Relaxed surfaces of SbPd2Ca2 (Fdd2)

Miller indices refer to the conventional cell with roughly a = 10.2 Å, b = 15.7 Å, c = 5.8 Å. A slab's termination, or an adsorbate's site, needn't be the most stable one. Unless it was free, the lattice is the bulk crystal's, which may come from another functional.

A (010) slab (4 Ca, 4 Pd and 2 Sb atoms), relaxed in RPBE with the first 5 atoms held:
10
Lattice="5.6782 0 0 -2.8391 5.0912 0 0 0 22.6658" pbc="T T F"
Pd -0.214 1.68 9.646
Pd 1.206 4.226 9.605
Ca -1.594 4.249 10.925
Sb 1.265 2.546 11.741
Ca 4.084 0.842 12.556
Sb 5.054 0.26 7.45
Ca 2.32 1.907 7.954
Pd -0.381 3.432 13.726
Pd 1.111 0.68 13.779
Ca 2.412 3.261 14.8

A (010) slab (4 Ca, 4 Pd and 2 Sb atoms), relaxed in RPBE with the first 6 atoms held:
10
Lattice="5.6782 0 0 -2.8391 5.0912 0 0 0 22.6658" pbc="T T F"
Sb 5.054 0.26 6.2
Ca 2.32 1.907 6.704
Pd -0.214 1.68 8.396
Pd 1.206 4.226 8.355
Ca -1.594 4.249 9.675
Sb 1.265 2.546 10.491
Ca 4.073 0.814 11.12
Pd -0.403 3.421 12.445
Pd 1.08 0.663 12.489
Ca 2.41 3.247 13.489

A (010) slab (4 Ca, 4 Pd and 2 Sb atoms), relaxed in RPBE with the first 6 atoms held:
10
Lattice="5.6782 0 0 -2.8391 5.0912 0 0 0 22.6658" pbc="T T F"
Ca 2.412 3.261 6.616
Pd 1.111 0.68 7.637
Pd -0.381 3.432 7.69
Ca 4.084 0.842 8.86
Sb 1.265 2.546 9.675
Ca -1.594 4.249 10.491
Pd -0.266 1.696 11.672
Pd 1.185 4.292 11.689
Ca 2.179 1.998 13.462
Sb 4.919 0.338 13.903

A (010) slab with H added as an adsorbate (4 Ca, 1 H, 4 Pd and 2 Sb atoms), relaxed in RPBE with the first 6 atoms held:
11
Lattice="5.6782 0 0 -2.8391 5.0912 0 0 0 22.6658" pbc="T T F"
Sb 5.054 0.26 6.2
Ca 2.32 1.907 6.704
Pd -0.214 1.68 8.396
Pd 1.206 4.226 8.355
Ca -1.594 4.249 9.675
Sb 1.265 2.546 10.491
Ca 4.047 0.799 11.109
Pd 1.064 0.735 12.54
Pd -0.376 3.391 12.498
Ca 2.421 3.256 13.528
H -1.213 4.522 13.58

A (010) slab with H added as an adsorbate (4 Ca, 1 H, 4 Pd and 2 Sb atoms), relaxed in RPBE with the first 6 atoms held:
11
Lattice="5.6782 0 0 -2.8391 5.0912 0 0 0 22.6658" pbc="T T F"
Sb 5.054 0.26 6.2
Ca 2.32 1.907 6.704
Pd -0.214 1.68 8.396
Pd 1.206 4.226 8.355
Ca -1.594 4.249 9.675
Sb 1.265 2.546 10.491
Ca 4.07 0.735 11.118
Pd 1.189 0.451 12.377
Pd -0.375 2.979 12.635
Ca 2.439 3.199 13.513
H -1.126 2.478 14.057

A (010) slab with CO added as an adsorbate (1 C, 4 Ca, 1 O, 4 Pd and 2 Sb atoms), relaxed in RPBE with the first 6 atoms held:
12
Lattice="5.6782 0 0 -2.8391 5.0912 0 0 0 22.6658" pbc="T T F"
Sb 5.054 0.26 6.2
Ca 2.32 1.907 6.704
Pd -0.214 1.68 8.396
Pd 1.206 4.226 8.355
Ca -1.594 4.249 9.675
Sb 1.265 2.546 10.491
Ca 4.08 0.818 11.195
Pd 1.161 0.734 12.611
Pd -0.331 3.401 12.597
Ca 2.281 3.124 13.887
C -1.231 4.484 14.034
O -1.706 4.233 15.159

A (010) slab with CO added as an adsorbate (1 C, 4 Ca, 1 O, 4 Pd and 2 Sb atoms), relaxed in RPBE with the first 6 atoms held:
12
Lattice="5.6782 0 0 -2.8391 5.0912 0 0 0 22.6658" pbc="T T F"
Sb 5.054 0.26 6.2
Ca 2.32 1.907 6.704
Pd -0.214 1.68 8.396
Pd 1.206 4.226 8.355
Ca -1.594 4.249 9.675
Sb 1.265 2.546 10.491
Ca 4.081 0.806 11.082
Pd 1.13 0.577 12.376
Pd -0.344 3.348 12.596
Ca 2.405 3.064 13.749
C -0.481 2.873 14.487
O -1.381 2.532 15.232

A (010) slab with CO added as an adsorbate (1 C, 4 Ca, 1 O, 4 Pd and 2 Sb atoms), relaxed in RPBE with the first 6 atoms held:
12
Lattice="5.6782 0 0 -2.8391 5.0912 0 0 0 22.6658" pbc="T T F"
Sb 5.054 0.26 6.2
Ca 2.32 1.907 6.704
Pd -0.214 1.68 8.396
Pd 1.206 4.226 8.355
Ca -1.594 4.249 9.675
Sb 1.265 2.546 10.491
Ca 4.02 0.77 11.12
Pd 0.948 0.69 12.633
Pd -0.441 3.259 12.582
Ca 2.477 3.285 13.736
C 0.055 1.895 14.067
O 0.65 2.259 15.084
